Relaxed crystal structures

Cr2Pt2N (P63/mmc), relaxed in PBEsol:
{"group": "P6_3/mmc", "cell": {"a": 2.706, "c": 18.009}, "sites": [["Cr", "4e", 0, 0, 0.1819], ["Pt", "4f", "1/3", "2/3", 0.0673], ["N", "2c", "1/3", "2/3", 0.25]]}

Cr3Pt2N2 (P-3m1), relaxed in PBEsol:
{"group": "P-3m1", "cell": {"a": 2.693, "c": 11.574}, "sites": [["Cr", "1a", 0, 0, 0], ["Cr", "2c", 0, 0, 0.2156], ["Pt", "2d", "1/3", "2/3", 0.3951], ["N", "2d", "1/3", "2/3", 0.1133]]}

Cr3Pt2N2 (P-3m1), relaxed in r2SCAN:
{"group": "P-3m1", "cell": {"a": 2.814, "c": 11.573}, "sites": [["Cr", "1a", 0, 0, 0], ["Cr", "2c", 0, 0, 0.2154], ["Pt", "2d", "1/3", "2/3", 0.3962], ["N", "2d", "1/3", "2/3", 0.1096]]}
